Relaxed surfaces of KNa5P2 (Immm)

Miller indices refer to the conventional cell with roughly a = 4.8 Å, b = 8.8 Å, c = 11.0 Å. A slab's termination, or an adsorbate's site, needn't be the most stable one. Unless it was free, the lattice is the bulk crystal's, which may come from another functional.

A (001) slab (6 K, 30 Na and 12 P atoms), relaxed in r2SCAN+rVV10:
48
Lattice="8.7222 0 0 0 9.6243 0 0 0 31.9056" pbc="T T F"
Na 4.361 4.81 7.565
K 0 9.623 8.361
Na 2.84 2.253 9.863
Na 5.882 2.253 9.863
Na 2.843 7.356 9.87
Na 5.879 7.356 9.87
P 4.361 4.802 10.166
P 0 2.312 10.535
Na 1.471 4.806 10.517
Na 7.251 4.806 10.517
P 0 7.3 10.511
P 4.361 9.619 10.713
Na 1.585 9.616 11.413
Na 7.137 9.616 11.413
K 4.361 2.409 13.191
Na 0 2.622 13.232
Na 0 6.992 13.207
K 4.361 7.235 13.245
Na 1.529 9.61 15.346
Na 7.193 9.61 15.346
Na 1.544 4.826 15.439
Na 7.178 4.826 15.439
P 4.361 4.812 15.928
P 0 7.218 15.949
P 4.361 0 15.957
P 0 2.406 15.978
Na 2.817 2.392 16.466
Na 5.905 2.392 16.466
Na 2.832 7.232 16.56
Na 5.89 7.232 16.56
Na 4.361 0.226 18.699
Na 4.361 4.596 18.674
K 0 4.809 18.715
K 0 9.608 18.661
Na 2.776 7.226 20.493
Na 5.946 7.226 20.493
P 0 7.224 21.192
Na 2.89 2.412 21.389
Na 5.832 2.412 21.389
P 4.361 4.907 21.371
P 4.361 9.542 21.395
P 0 2.416 21.739
Na 1.521 4.966 22.043
Na 7.201 4.966 22.043
Na 1.518 9.486 22.036
Na 7.204 9.486 22.036
K 4.361 7.219 23.545
Na 0 2.408 24.341

A (010) slab (3 K, 15 Na and 6 P atoms), relaxed in r2SCAN+rVV10:
24
Lattice="4.8121 0 0 0 10.8971 0 0 0 27.3561" pbc="T T F"
Na 0 2.914 7.833
Na 0 7.983 7.833
Na 2.406 5.449 9.046
P 2.406 2.704 9.316
P 2.406 8.193 9.316
K 0 0 9.585
Na 0 3.431 10.859
Na 0 7.466 10.859
Na 2.406 2.181 12.136
Na 2.406 8.716 12.136
Na 0 0 13.678
P 0 2.745 13.678
K 2.406 5.449 13.678
P 0 8.152 13.678
Na 2.406 2.181 15.22
Na 2.406 8.716 15.22
Na 0 3.431 16.497
Na 0 7.466 16.497
K 0 0 17.771
P 2.406 2.704 18.04
P 2.406 8.193 18.04
Na 2.406 5.449 18.31
Na 0 2.914 19.523
Na 0 7.983 19.523

A (110) slab (6 K, 30 Na and 12 P atoms), relaxed in r2SCAN+rVV10:
48
Lattice="7.3821 0 0 1.3216 14.7048 0 0 0 28.2002" pbc="T T F"
K 7.088 0.314 8.411
Na 6.794 4.572 8.469
Na 3.668 8.309 8.522
Na 3.336 1.201 8.602
Na 7.27 11.33 8.598
Na 3.158 4.594 9.499
Na 3.892 11.912 9.487
P 1.2 2.677 9.808
P 5.948 13.701 9.819
P 5.175 6.355 9.937
P 1.948 10.09 9.965
Na 2.452 0.433 11.261
Na 7.302 4.929 11.264
Na 3.108 7.837 11.324
Na 8.049 12.293 11.301
K 6.505 8.975 11.768
K 5.718 1.843 12.14
Na 1.823 2.978 12.684
Na 5.596 13.148 12.709
Na 4.878 5.796 12.758
Na 2.49 10.339 12.78
P 3.034 0.731 14.058
P 7.041 4.397 14.061
Na 1.669 6.25 14.1
P 3.679 8.103 14.139
P 7.686 11.769 14.142
Na 2.33 13.602 14.1
Na 0.848 2.16 15.421
Na 5.841 6.704 15.443
Na 1.515 9.521 15.516
Na 6.445 14.056 15.491
K 5.002 10.657 16.06
K 4.215 3.525 16.432
Na 2.67 0.207 16.899
Na 7.611 4.663 16.877
Na 3.418 7.571 16.936
Na 8.268 12.067 16.939
P 1.39 2.41 18.236
P 5.545 6.145 18.263
P 2.138 9.822 18.393
P 6.093 13.504 18.381
Na 6.827 0.587 18.713
Na 7.561 7.905 18.701
Na 3.45 1.169 19.602
Na 7.383 11.298 19.598
Na 7.051 4.191 19.678
Na 3.925 7.927 19.731
K 3.632 12.186 19.789

A (011) slab (4 K, 20 Na and 8 P atoms), relaxed in r2SCAN+rVV10:
32
Lattice="7.3821 0 0 -3.1369 9.0987 0 0 0 29.179" pbc="T T F"
Na 0.659 5.291 8.179
K 4.263 8.974 8.446
Na 3.141 1.134 8.517
P 1.163 2.846 9.488
P -0.308 7.61 9.498
Na 3.342 3.883 10.844
Na -0.039 5.022 11.016
Na 1.731 8.086 11.202
Na 1.727 0.66 11.299
Na 6.459 2.211 11.314
Na -2.302 6.854 11.432
P 5.224 4.349 12.866
P 3.714 8.913 12.906
Na 4.675 1.622 13.71
Na 3.132 6.158 13.731
K 0.659 2.85 14.488
K -0.906 7.246 14.691
Na 4.003 3.937 15.448
Na 2.46 8.473 15.469
P 3.422 1.182 16.273
P 1.911 5.746 16.313
Na 2.055 3.241 17.747
Na 1.163 0.337 17.88
Na 0.677 7.884 17.865
Na 5.404 2.009 17.977
Na -0.208 5.073 18.163
Na 3.793 6.212 18.335
P 0.061 2.485 19.681
P -1.409 7.249 19.691
K 2.872 1.121 20.733
Na 3.994 8.961 20.662
Na -0.906 4.804 21

A (010) slab (5 K, 25 Na and 10 P atoms), relaxed in r2SCAN+rVV10 with the first 12 atoms held:
40
Lattice="4.8121 0 0 0 10.8971 0 0 0 36.0782" pbc="T T F"
Na 2.406 2.147 15.215
Na 2.406 8.75 15.215
Na 0 3.302 16.502
Na 0 7.595 16.502
K 0 0 18.039
P 2.406 2.709 18.039
Na 2.406 5.449 18.039
P 2.406 8.188 18.039
Na 0 3.302 19.576
Na 0 7.595 19.576
Na 2.406 2.147 20.863
Na 2.406 8.75 20.863
Na 0 2.914 7.833
Na 0 7.983 7.833
Na 2.406 5.449 9.046
P 2.406 2.704 9.316
P 2.406 8.193 9.316
K 0 0 9.585
Na 0 3.431 10.859
Na 0 7.466 10.859
Na 2.406 2.181 12.136
Na 2.406 8.716 12.136
Na 0 0 13.678
P 0 2.745 13.678
K 2.406 5.449 13.678
P 0 8.152 13.678
Na 0 0 22.4
P 0 2.745 22.4
K 2.406 5.449 22.4
P 0 8.152 22.4
Na 2.406 2.181 23.942
Na 2.406 8.716 23.942
Na 0 3.431 25.219
Na 0 7.466 25.219
K 0 0 26.493
P 2.406 2.704 26.762
P 2.406 8.193 26.762
Na 2.406 5.449 27.032
Na 0 2.914 28.245
Na 0 7.983 28.245
